Relaxed structures: Fm-3m Ni(100) on I-42m Zr3GeO8(001)

4 cells of Ni(100) on 1 of Zr3GeO8(001), with [01-1] along [100]; the film is strained by +2.1% and +2.1% in the plane and −2.3% along its normal. The learned potential PET-MAD placed the film on the substrate, for up to three pairs of terminations. DFT then relaxed up to 6 Å on each side of the interface, with the rest of the substrate held and the rest of the film rigid, and the same atoms of each slab alone.

The interface (Ge4Ni28O32Zr12), relaxed in r2SCAN+rVV10:
76
Lattice="5.0088 0 0 0 5.0088 0 0 0 46.08" pbc="T T F"
O 1.334 1.342 7.136
O 3.663 3.671 7.135
Ge 2.499 2.505 7.841
Zr 5.003 0.002 8.072
O 3.58 1.425 8.803
O 1.418 3.585 8.804
O 0.961 0.966 9.738
O 4.038 4.044 9.737
Zr 2.501 0.003 10.628
Zr 5.007 2.507 10.627
O 3.478 1.532 11.558
O 1.53 3.48 11.557
O 1.069 1.069 12.32
O 3.94 3.94 12.32
Ge 0 0 13.257
Zr 2.504 2.504 13.257
O 3.94 1.069 14.194
O 1.069 3.94 14.194
O 1.519 1.519 14.919
O 3.49 3.49 14.919
Zr 2.504 0 15.871
Zr 0 2.504 15.871
O 4.023 0.986 16.822
O 0.986 4.023 16.822
O 1.435 1.435 17.547
O 3.573 3.573 17.547
Zr 0 0 18.484
Ge 2.504 2.504 18.484
O 3.573 1.435 19.421
O 1.435 3.573 19.421
O 0.986 0.986 20.146
O 4.023 4.023 20.146
Zr 2.504 0 21.098
Zr 0 2.504 21.098
O 3.491 1.518 22.048
O 1.518 3.491 22.048
O 1.071 1.073 22.775
O 3.937 3.936 22.774
Ge 5.008 0 23.693
Zr 2.504 2.505 23.715
O 3.945 1.058 24.634
O 1.063 3.95 24.633
O 1.52 1.528 25.388
O 3.485 3.482 25.388
Zr 2.503 0.001 26.278
Zr 5.007 2.506 26.29
O 3.836 1.162 27.285
O 1.15 3.867 27.283
Ni 0.057 1.268 28.809
Ni 2.491 1.278 28.796
Ni 2.49 3.756 28.798
Ni 4.925 3.766 28.806
Ni 1.246 0.026 30.498
Ni 1.237 2.497 30.494
Ni 3.743 2.537 30.494
Ni 3.733 5.008 30.497
Ni 2.491 1.268 32.19
Ni 4.99 1.262 32.186
Ni 2.488 3.767 32.19
Ni 4.999 3.773 32.186
Ni 1.237 0.013 33.876
Ni 3.742 0.013 33.876
Ni 1.237 2.517 33.876
Ni 3.742 2.517 33.876
Ni 2.49 1.265 35.57
Ni 4.994 1.265 35.57
Ni 2.49 3.769 35.57
Ni 4.994 3.769 35.57
Ni 1.237 0.013 37.264
Ni 3.742 0.013 37.264
Ni 1.237 2.517 37.264
Ni 3.742 2.517 37.264
Ni 2.49 1.265 38.959
Ni 4.994 1.265 38.959
Ni 2.49 3.769 38.959
Ni 4.994 3.769 38.959

The strained slab of Fm-3m Ni(100) alone (Ni28), relaxed in r2SCAN+rVV10:
28
Lattice="5.0088 0 0 0 5.0088 0 0 0 24" pbc="T T F"
Ni 2.488 1.267 6.976
Ni 4.992 1.267 6.976
Ni 2.488 3.771 6.976
Ni 4.992 3.771 6.976
Ni 1.236 0.015 8.597
Ni 3.74 0.015 8.597
Ni 1.236 2.519 8.597
Ni 3.74 2.519 8.597
Ni 2.488 1.267 10.31
Ni 4.992 1.267 10.31
Ni 2.488 3.771 10.31
Ni 4.992 3.771 10.31
Ni 1.236 0.015 12
Ni 3.74 0.015 12
Ni 1.236 2.519 12
Ni 3.74 2.519 12
Ni 2.488 1.267 13.694
Ni 4.992 1.267 13.694
Ni 2.488 3.771 13.694
Ni 4.992 3.771 13.694
Ni 1.236 0.015 15.389
Ni 3.74 0.015 15.389
Ni 1.236 2.519 15.389
Ni 3.74 2.519 15.389
Ni 2.488 1.267 17.083
Ni 4.992 1.267 17.083
Ni 2.488 3.771 17.083
Ni 4.992 3.771 17.083

The interface (Ge4Ni28O32Zr12), relaxed in r2SCAN+rVV10:
76
Lattice="5.0088 0 0 0 5.0088 0 0 0 46.08" pbc="T T F"
O 1.163 1.177 7.096
O 3.839 3.853 7.098
Zr 2.498 0.009 8.054
Zr 5.004 2.514 8.055
O 3.505 1.508 8.946
O 1.502 3.511 8.945
O 1.074 1.077 9.772
O 3.936 3.934 9.772
Ge 0 0 10.683
Zr 2.503 2.506 10.659
O 3.93 1.078 11.595
O 1.079 3.932 11.595
O 1.519 1.519 12.338
O 3.49 3.49 12.338
Zr 2.504 0 13.29
Zr 0 2.504 13.29
O 4.023 0.986 14.242
O 0.986 4.023 14.242
O 1.435 1.435 14.967
O 3.573 3.573 14.967
Zr 0 0 15.904
Ge 2.504 2.504 15.904
O 3.573 1.435 16.841
O 1.435 3.573 16.841
O 0.986 0.986 17.566
O 4.023 4.023 17.566
Zr 2.504 0 18.517
Zr 0 2.504 18.517
O 3.49 1.519 19.469
O 1.519 3.49 19.469
O 1.069 1.069 20.194
O 3.94 3.94 20.194
Ge 0 0 21.131
Zr 2.504 2.504 21.131
O 3.942 1.071 22.05
O 1.073 3.933 22.043
O 1.516 1.53 22.822
O 3.476 3.495 22.823
Zr 0.023 2.528 23.741
Zr 2.478 4.985 23.751
O 3.858 1.155 24.643
O 0.804 4.197 24.602
O 1.25 1.674 25.608
O 3.317 3.771 25.608
Zr 4.834 0.182 26.253
Ge 2.319 2.691 26.687
O 3.548 1.401 27.286
O 1.022 3.919 27.3
Ni 2.228 1.395 28.843
Ni 4.798 1.395 28.849
Ni 2.337 3.889 28.845
Ni 4.773 3.898 28.847
Ni 3.54 0.126 30.536
Ni 1.026 0.152 30.534
Ni 1.034 2.627 30.538
Ni 3.531 2.66 30.537
Ni 2.284 1.387 32.229
Ni 4.785 1.394 32.229
Ni 2.282 3.899 32.23
Ni 4.789 3.892 32.229
Ni 1.031 0.139 33.917
Ni 3.535 0.139 33.917
Ni 1.031 2.643 33.917
Ni 3.535 2.643 33.917
Ni 2.283 1.391 35.612
Ni 4.787 1.391 35.612
Ni 2.283 3.895 35.612
Ni 4.787 3.895 35.612
Ni 1.031 0.139 37.306
Ni 3.535 0.139 37.306
Ni 1.031 2.643 37.306
Ni 3.535 2.643 37.306
Ni 2.283 1.391 39.001
Ni 4.787 1.391 39.001
Ni 2.283 3.895 39.001
Ni 4.787 3.895 39.001
